Relaxed structures from a DFT study of AlH adsorbed on Al-terminated Al3Ti(110)

They can include metastable forms and reference structures, such as a clean host or a free molecule. Learned potentials proposed many of the starting structures, and made any amorphous part.

A slab (Al67HTi18), relaxed in rev-vdW-DF2 with the first 48 atoms held:
86
Lattice="10.842 0 0 -2.7105 12.9145 0 0 0 25" pbc="T T F"
Al 1.355 2.152 6
Al 4.066 2.152 6
Al 6.776 2.152 6
Al 9.487 2.152 6
Al -1.355 6.457 6
Al 1.355 6.457 6
Al 4.066 6.457 6
Al 6.776 6.457 6
Al -1.355 10.762 6
Al 1.355 10.762 6
Al 4.066 10.762 6
Al 6.776 10.762 6
Al 0 0 7.355
Ti 2.711 0 7.355
Al 5.421 0 7.355
Ti 8.132 0 7.355
Ti 0 4.305 7.355
Al 2.71 4.305 7.355
Ti 5.421 4.305 7.355
Al 8.132 4.305 7.355
Al 0 8.61 7.355
Ti 2.711 8.61 7.355
Al 5.421 8.61 7.355
Ti 8.131 8.61 7.355
Al 1.355 2.152 8.71
Al 4.066 2.152 8.71
Al 6.776 2.152 8.71
Al 9.487 2.152 8.71
Al -1.355 6.457 8.71
Al 1.355 6.457 8.71
Al 4.066 6.457 8.71
Al 6.776 6.457 8.71
Al -1.355 10.762 8.71
Al 1.355 10.762 8.71
Al 4.066 10.762 8.71
Al 6.776 10.762 8.71
Ti 0 0 10.066
Al 2.711 0 10.066
Ti 5.421 0 10.066
Al 8.132 0 10.066
Al 0 4.305 10.066
Ti 2.71 4.305 10.066
Al 5.421 4.305 10.066
Ti 8.132 4.305 10.066
Ti 0 8.61 10.066
Al 2.711 8.61 10.066
Ti 5.421 8.61 10.066
Al 8.131 8.61 10.066
Al 1.356 2.153 11.406
Al 4.066 2.152 11.408
Al 6.776 2.151 11.406
Al 9.487 2.152 11.407
Al 1.356 6.455 11.406
Al 4.066 6.454 11.407
Al 6.778 6.454 11.409
Al 9.485 6.455 11.406
Al -1.357 10.766 11.409
Al 1.355 10.765 11.407
Al 4.065 10.765 11.406
Al 6.779 10.764 11.406
Ti 2.713 0.005 12.785
Ti 8.131 0.002 12.786
Ti 0.001 4.302 12.786
Ti 5.42 4.3 12.785
Ti 2.711 8.61 12.789
Ti 8.132 8.61 12.771
Al 0.022 8.611 12.908
Al 5.4 8.609 12.907
Al 0 0.004 12.966
Al 5.423 0.004 12.967
Al 2.71 4.301 12.967
Al 8.132 4.301 12.966
Al -1.316 6.411 14.046
Al 6.736 6.41 14.049
Al -1.313 10.812 14.049
Al 6.739 10.806 14.047
Al 1.353 2.151 14.06
Al 4.066 2.152 14.063
Al 6.78 2.154 14.06
Al 9.487 2.152 14.06
Al 1.367 6.465 14.061
Al 4.056 6.463 14.063
Al 1.367 10.756 14.063
Al 4.056 10.754 14.061
Al 8.142 8.61 15.336
H 8.151 8.61 16.933

A slab (Al67HTi18), relaxed in rev-vdW-DF2 with the first 48 atoms held:
86
Lattice="10.842 0 0 -2.7105 12.9145 0 0 0 25" pbc="T T F"
Al 1.355 2.152 6
Al 4.066 2.152 6
Al 6.776 2.152 6
Al 9.487 2.152 6
Al -1.355 6.457 6
Al 1.355 6.457 6
Al 4.066 6.457 6
Al 6.776 6.457 6
Al -1.355 10.762 6
Al 1.355 10.762 6
Al 4.066 10.762 6
Al 6.776 10.762 6
Al 0 0 7.355
Ti 2.711 0 7.355
Al 5.421 0 7.355
Ti 8.132 0 7.355
Ti 0 4.305 7.355
Al 2.71 4.305 7.355
Ti 5.421 4.305 7.355
Al 8.132 4.305 7.355
Al 0 8.61 7.355
Ti 2.711 8.61 7.355
Al 5.421 8.61 7.355
Ti 8.131 8.61 7.355
Al 1.355 2.152 8.71
Al 4.066 2.152 8.71
Al 6.776 2.152 8.71
Al 9.487 2.152 8.71
Al -1.355 6.457 8.71
Al 1.355 6.457 8.71
Al 4.066 6.457 8.71
Al 6.776 6.457 8.71
Al -1.355 10.762 8.71
Al 1.355 10.762 8.71
Al 4.066 10.762 8.71
Al 6.776 10.762 8.71
Ti 0 0 10.066
Al 2.711 0 10.066
Ti 5.421 0 10.066
Al 8.132 0 10.066
Al 0 4.305 10.066
Ti 2.71 4.305 10.066
Al 5.421 4.305 10.066
Ti 8.132 4.305 10.066
Ti 0 8.61 10.066
Al 2.711 8.61 10.066
Ti 5.421 8.61 10.066
Al 8.131 8.61 10.066
Al 6.776 2.149 11.407
Al 9.489 2.149 11.409
Al 1.353 2.15 11.406
Al 4.066 2.15 11.406
Al -1.353 6.46 11.406
Al 1.353 6.461 11.409
Al 4.066 6.46 11.407
Al 6.775 6.46 11.406
Al -1.355 10.762 11.407
Al 1.356 10.763 11.406
Al 4.066 10.762 11.408
Al 6.775 10.761 11.406
Ti 0 4.305 12.771
Ti 5.421 4.305 12.789
Ti 2.712 8.614 12.785
Ti 8.13 8.612 12.786
Ti 0.001 12.912 12.786
Ti 5.419 12.91 12.785
Al 2.732 4.306 12.907
Al 8.11 4.304 12.908
Al 0 8.614 12.966
Al 5.422 8.614 12.967
Al -2.711 12.91 12.966
Al 2.709 12.911 12.967
Al 1.393 2.108 14.046
Al 9.445 2.103 14.049
Al 1.396 6.506 14.049
Al 9.448 6.503 14.046
Al 4.076 2.16 14.061
Al 6.766 2.158 14.063
Al 6.765 6.449 14.061
Al 4.076 6.452 14.063
Al -1.356 10.762 14.06
Al 1.352 10.761 14.06
Al 4.066 10.762 14.063
Al 6.779 10.763 14.06
Al -0.002 4.305 15.336
H -0.004 4.305 16.933

A slab (Al67HTi18), relaxed in rev-vdW-DF2 with the first 48 atoms held:
86
Lattice="10.842 0 0 -2.7105 12.9145 0 0 0 25" pbc="T T F"
Al 1.355 2.152 6
Al 4.066 2.152 6
Al 6.776 2.152 6
Al 9.487 2.152 6
Al -1.355 6.457 6
Al 1.355 6.457 6
Al 4.066 6.457 6
Al 6.776 6.457 6
Al -1.355 10.762 6
Al 1.355 10.762 6
Al 4.066 10.762 6
Al 6.776 10.762 6
Al 0 0 7.355
Ti 2.711 0 7.355
Al 5.421 0 7.355
Ti 8.132 0 7.355
Ti 0 4.305 7.355
Al 2.71 4.305 7.355
Ti 5.421 4.305 7.355
Al 8.132 4.305 7.355
Al 0 8.61 7.355
Ti 2.711 8.61 7.355
Al 5.421 8.61 7.355
Ti 8.131 8.61 7.355
Al 1.355 2.152 8.71
Al 4.066 2.152 8.71
Al 6.776 2.152 8.71
Al 9.487 2.152 8.71
Al -1.355 6.457 8.71
Al 1.355 6.457 8.71
Al 4.066 6.457 8.71
Al 6.776 6.457 8.71
Al -1.355 10.762 8.71
Al 1.355 10.762 8.71
Al 4.066 10.762 8.71
Al 6.776 10.762 8.71
Ti 0 0 10.066
Al 2.711 0 10.066
Ti 5.421 0 10.066
Al 8.132 0 10.066
Al 0 4.305 10.066
Ti 2.71 4.305 10.066
Al 5.421 4.305 10.066
Ti 8.132 4.305 10.066
Ti 0 8.61 10.066
Al 2.711 8.61 10.066
Ti 5.421 8.61 10.066
Al 8.131 8.61 10.066
Al 1.355 2.152 11.413
Al 4.066 2.152 11.407
Al 6.776 2.152 11.401
Al 9.486 2.153 11.407
Al 4.059 6.445 11.418
Al 6.785 6.445 11.416
Al -1.349 6.464 11.407
Al 1.35 6.464 11.409
Al -1.349 10.755 11.409
Al 1.351 10.757 11.407
Al 4.058 10.774 11.417
Al 6.784 10.775 11.417
Al 5.425 8.61 12.641
Ti 8.131 0.015 12.773
Ti 0 4.31 12.783
Ti 5.421 4.289 12.773
Ti 8.108 8.608 12.849
Ti -0.001 12.909 12.783
Ti 2.737 8.611 12.854
Al 0.003 0.032 12.96
Al 5.415 0.029 12.95
Al 2.705 4.272 12.958
Al 8.136 4.278 12.952
Al 0.001 8.61 12.976
Al 4.058 2.15 14.067
Al 1.355 2.153 14.074
Al 6.776 2.152 14.061
Al 9.494 2.155 14.068
Al 1.356 6.433 14.06
Al 4.076 6.399 14.077
Al 6.761 6.407 14.076
Al 9.487 6.435 14.06
Al -1.359 10.785 14.061
Al 1.352 10.785 14.059
Al 4.078 10.82 14.077
Al 6.762 10.812 14.076
Al 5.391 8.609 15.168
H 5.425 8.612 16.761

A slab (Al67HTi18), relaxed in rev-vdW-DF2 with the first 48 atoms held:
86
Lattice="10.842 0 0 -2.7105 12.9145 0 0 0 25" pbc="T T F"
Al 1.355 2.152 6
Al 4.066 2.152 6
Al 6.776 2.152 6
Al 9.487 2.152 6
Al -1.355 6.457 6
Al 1.355 6.457 6
Al 4.066 6.457 6
Al 6.776 6.457 6
Al -1.355 10.762 6
Al 1.355 10.762 6
Al 4.066 10.762 6
Al 6.776 10.762 6
Al 0 0 7.355
Ti 2.711 0 7.355
Al 5.421 0 7.355
Ti 8.132 0 7.355
Ti 0 4.305 7.355
Al 2.71 4.305 7.355
Ti 5.421 4.305 7.355
Al 8.132 4.305 7.355
Al 0 8.61 7.355
Ti 2.711 8.61 7.355
Al 5.421 8.61 7.355
Ti 8.131 8.61 7.355
Al 1.355 2.152 8.71
Al 4.066 2.152 8.71
Al 6.776 2.152 8.71
Al 9.487 2.152 8.71
Al -1.355 6.457 8.71
Al 1.355 6.457 8.71
Al 4.066 6.457 8.71
Al 6.776 6.457 8.71
Al -1.355 10.762 8.71
Al 1.355 10.762 8.71
Al 4.066 10.762 8.71
Al 6.776 10.762 8.71
Ti 0 0 10.066
Al 2.711 0 10.066
Ti 5.421 0 10.066
Al 8.132 0 10.066
Al 0 4.305 10.066
Ti 2.71 4.305 10.066
Al 5.421 4.305 10.066
Ti 8.132 4.305 10.066
Ti 0 8.61 10.066
Al 2.711 8.61 10.066
Ti 5.421 8.61 10.066
Al 8.131 8.61 10.066
Al 4.073 2.145 11.409
Al 6.772 2.147 11.406
Al 1.364 2.167 11.415
Al 9.48 2.162 11.418
Al -1.356 6.458 11.401
Al 1.353 6.458 11.408
Al 4.063 6.456 11.413
Al 6.775 6.457 11.407
Al -1.345 10.748 11.415
Al 1.362 10.768 11.408
Al 4.061 10.768 11.408
Al 6.771 10.752 11.419
Al 0.021 0.001 12.645
Ti -0.003 4.321 12.773
Ti 5.415 4.299 12.783
Ti 2.706 8.615 12.783
Ti 8.128 8.594 12.773
Ti -0.015 12.913 12.837
Ti 8.166 0.002 12.866
Al 8.12 4.338 12.946
Al 5.426 -0.001 12.976
Al 2.709 4.332 12.964
Al 0 8.586 12.956
Al 5.41 8.572 12.954
Al 1.333 2.189 14.076
Al 4.054 2.17 14.061
Al 6.765 2.179 14.057
Al 9.49 2.228 14.075
Al 1.358 6.459 14.067
Al 4.06 6.456 14.074
Al 6.763 6.454 14.068
Al 9.482 6.459 14.061
Al -1.38 10.726 14.076
Al 1.348 10.744 14.061
Al 4.058 10.734 14.058
Al 6.777 10.686 14.076
Al 10.67 -0.001 15.167
H 10.824 0.002 16.753

A slab (Al67HTi18), relaxed in rev-vdW-DF2 with the first 48 atoms held:
86
Lattice="10.842 0 0 -2.7105 12.9145 0 0 0 25" pbc="T T F"
Al 1.355 2.152 6
Al 4.066 2.152 6
Al 6.776 2.152 6
Al 9.487 2.152 6
Al -1.355 6.457 6
Al 1.355 6.457 6
Al 4.066 6.457 6
Al 6.776 6.457 6
Al -1.355 10.762 6
Al 1.355 10.762 6
Al 4.066 10.762 6
Al 6.776 10.762 6
Al 0 0 7.355
Ti 2.711 0 7.355
Al 5.421 0 7.355
Ti 8.132 0 7.355
Ti 0 4.305 7.355
Al 2.71 4.305 7.355
Ti 5.421 4.305 7.355
Al 8.132 4.305 7.355
Al 0 8.61 7.355
Ti 2.711 8.61 7.355
Al 5.421 8.61 7.355
Ti 8.131 8.61 7.355
Al 1.355 2.152 8.71
Al 4.066 2.152 8.71
Al 6.776 2.152 8.71
Al 9.487 2.152 8.71
Al -1.355 6.457 8.71
Al 1.355 6.457 8.71
Al 4.066 6.457 8.71
Al 6.776 6.457 8.71
Al -1.355 10.762 8.71
Al 1.355 10.762 8.71
Al 4.066 10.762 8.71
Al 6.776 10.762 8.71
Ti 0 0 10.066
Al 2.711 0 10.066
Ti 5.421 0 10.066
Al 8.132 0 10.066
Al 0 4.305 10.066
Ti 2.71 4.305 10.066
Al 5.421 4.305 10.066
Ti 8.132 4.305 10.066
Ti 0 8.61 10.066
Al 2.711 8.61 10.066
Ti 5.421 8.61 10.066
Al 8.131 8.61 10.066
Al 1.35 2.153 11.406
Al 4.061 2.155 11.411
Al 6.772 2.157 11.41
Al 9.483 2.153 11.409
Al 1.358 6.451 11.41
Al 4.068 6.46 11.404
Al 6.776 6.454 11.407
Al 9.485 6.46 11.387
Al -1.354 10.76 11.405
Al 1.356 10.755 11.429
Al 4.073 10.775 11.38
Al 6.779 10.767 11.411
Ti 2.732 8.603 12.726
Ti 2.704 0.01 12.783
Ti 8.134 0.013 12.783
Ti -0.019 4.307 12.778
Ti 5.407 4.313 12.787
Ti 8.137 8.611 12.785
Al 0.004 8.585 12.928
Al 5.44 8.624 12.904
Al -0.001 0.011 12.973
Al 5.424 0.021 12.973
Al 2.704 4.311 12.984
Al 8.11 4.29 12.956
Al 9.42 6.446 14.028
Al 4.041 6.5 14.044
Al 4.092 10.795 14.012
Al 1.347 2.162 14.06
Al 4.058 2.16 14.065
Al 6.763 2.163 14.068
Al 9.478 2.159 14.065
Al 6.743 6.469 14.058
Al -1.369 10.752 14.062
Al 6.777 10.764 14.065
Al 1.312 10.875 14.116
Al 1.256 6.336 14.15
Al 2.054 8.565 15.243
H 1.189 7.248 15.896
